Relaxed structures: I4/mmm Mn2Au(110) on P63/mmc Co(10-10)

1 cell of Mn2Au(110) on 2 of Co(10-10), with [1-11] along [1-21-3]; the film is strained by +2.9% and −2.9% in the plane and +0.0% along its normal. The learned potential PET-MAD placed the film on the substrate, for up to three pairs of terminations. DFT then relaxed up to 6 Å on each side of the interface, with the rest of the substrate held and the rest of the film rigid, and the same atoms of each slab alone.

The interface (5 Au, 24 Co and 10 Mn atoms), relaxed in r2SCAN+rVV10:
39
Lattice="2.4663 4.0027 0 -2.4663 4.0027 0 0 0 35.84" pbc="T T F"
Co -1.233 3.002 6.628
Co 1.233 3.002 6.628
Co 0 1.001 7.34
Co 0 5.003 7.34
Co 0 3.002 8.763
Co 0 7.005 8.763
Co -1.233 5.003 9.475
Co 1.233 5.003 9.475
Co -1.233 3.002 10.899
Co 1.233 3.002 10.899
Co 0 1.001 11.611
Co 0 5.003 11.611
Co -0.006 2.98 13.028
Co -0.004 6.991 13.036
Co -1.234 4.986 13.728
Co 1.229 4.989 13.73
Co -1.228 2.963 15.17
Co 1.217 2.963 15.156
Co 0.002 0.97 15.856
Co -0.005 4.951 15.854
Co -0.039 6.965 17.218
Co -0.034 2.96 17.36
Co 1.221 4.945 17.945
Co -1.254 4.935 17.976
Au 0.013 6.739 19.82
Mn 0.013 4.035 20.012
Mn 0.001 1.421 20.111
Mn -1.212 3.303 22.281
Mn -1.184 5.958 22.31
Au 1.26 4.621 22.36
Mn 0.044 1.302 24.662
Mn 0.014 3.954 24.662
Au 0.029 6.63 24.662
Mn -1.189 3.303 27
Au 1.262 4.629 27
Mn -1.219 5.955 27
Mn 0.044 1.302 29.338
Mn 0.014 3.954 29.338
Au 0.029 6.63 29.338

The strained slab of I4/mmm Mn2Au(110) alone (5 Au and 10 Mn atoms), relaxed in r2SCAN+rVV10:
15
Lattice="2.4663 4.0027 0 -2.4663 4.0027 0 0 0 22.4" pbc="T T F"
Mn -0.007 1.258 6.52
Mn -0.023 3.9 6.52
Au -0.015 6.582 6.533
Mn -1.236 3.262 8.853
Au 1.218 4.58 8.873
Mn -1.26 5.898 8.853
Mn 0 1.253 11.2
Mn -0.03 3.905 11.2
Au -0.015 6.581 11.2
Mn -1.233 3.254 13.538
Au 1.218 4.58 13.538
Mn -1.263 5.906 13.538
Mn 0 1.253 15.876
Mn -0.03 3.905 15.876
Au -0.015 6.581 15.876
